Relaxed structures: HfSSe on MoTeSe

In the stack, the two sheets are strained by up to about 3% to share a cell.

The stack (Hf16Mo19S16Se35Te19), relaxed in r2SCAN+rVV10:
105
Lattice="14.8403 0 0 7.4202 12.8521 0 0 0 23.9337" pbc="T T F"
Te 12.888 0.225 6.992
Te 7.03 0.902 6.992
Te 1.171 1.578 6.992
Te 10.154 2.255 6.993
Te 4.296 2.931 6.993
Te 13.278 3.608 6.993
Te 7.42 4.284 6.992
Te 16.403 4.96 6.993
Te 10.544 5.637 6.993
Te 4.687 6.313 6.993
Te 13.669 6.99 6.992
Te 7.811 7.666 6.993
Te 16.793 8.343 6.992
Te 10.935 9.019 6.993
Te 19.917 9.695 6.993
Te 14.059 10.372 6.992
Te 8.201 11.048 6.992
Te 17.184 11.725 6.993
Te 11.326 12.401 6.993
Mo -0.001 0 8.852
Mo 8.984 0.677 8.852
Mo 3.123 1.353 8.853
Mo 12.108 2.029 8.853
Mo 6.248 2.704 8.852
Mo 15.23 3.383 8.853
Mo 9.373 4.059 8.852
Mo 3.516 4.734 8.853
Mo 12.496 5.41 8.853
Mo 6.639 6.089 8.852
Mo 15.622 6.764 8.852
Mo 9.763 7.441 8.853
Mo 18.746 8.117 8.853
Mo 12.887 8.793 8.852
Mo 7.03 9.47 8.852
Mo 16.011 10.148 8.852
Mo 10.156 10.823 8.852
Mo 19.136 11.498 8.852
Mo 13.278 12.176 8.853
Se 12.886 0.221 10.465
Se 7.034 0.901 10.466
Se 1.168 1.58 10.464
Se 10.156 2.257 10.465
Se 4.295 2.929 10.468
Se 13.278 3.607 10.47
Se 7.418 4.283 10.456
Se 16.406 4.961 10.467
Se 10.542 5.639 10.468
Se 4.686 6.312 10.469
Se 13.671 6.986 10.46
Se 7.811 7.667 10.469
Se 16.792 8.347 10.46
Se 10.935 9.018 10.47
Se 19.919 9.695 10.469
Se 14.056 10.37 10.465
Se 8.205 11.05 10.458
Se 17.184 11.726 10.47
Se 11.325 12.404 10.468
Se 2.169 1.24 13.95
Se 5.872 1.242 13.948
Se 9.583 1.238 13.948
Se 13.297 1.244 13.949
Se 4.019 4.455 13.945
Se 11.441 4.453 13.946
Se 15.149 4.453 13.947
Se 5.875 7.668 13.945
Se 9.586 7.667 13.944
Se 11.441 10.879 13.946
Se 15.153 10.881 13.948
Se 18.86 10.881 13.945
Se 7.732 4.455 13.957
Se 13.293 7.671 13.953
Se 17.007 7.664 13.954
Se 7.727 10.879 13.956
Hf 0.31 0.17 15.545
Hf 4.02 0.17 15.548
Hf 7.731 0.17 15.547
Hf 11.44 0.17 15.547
Hf 2.165 3.383 15.547
Hf 5.875 3.383 15.546
Hf 9.585 3.383 15.546
Hf 13.295 3.383 15.549
Hf 4.02 6.596 15.548
Hf 7.73 6.596 15.547
Hf 11.44 6.596 15.547
Hf 15.15 6.596 15.546
Hf 5.875 9.809 15.548
Hf 9.585 9.809 15.546
Hf 13.295 9.809 15.547
Hf 17.005 9.809 15.546
S 4.02 2.313 16.927
S 7.73 2.311 16.927
S 11.439 2.312 16.927
S 15.151 2.312 16.927
S 5.874 5.526 16.927
S 9.586 5.526 16.927
S 13.295 5.525 16.927
S 17.005 5.524 16.927
S 7.73 8.737 16.927
S 11.439 8.739 16.927
S 15.15 8.739 16.926
S 18.861 8.739 16.927
S 9.586 11.951 16.927
S 13.295 11.951 16.926
S 17.006 11.951 16.927
S 20.714 11.952 16.927
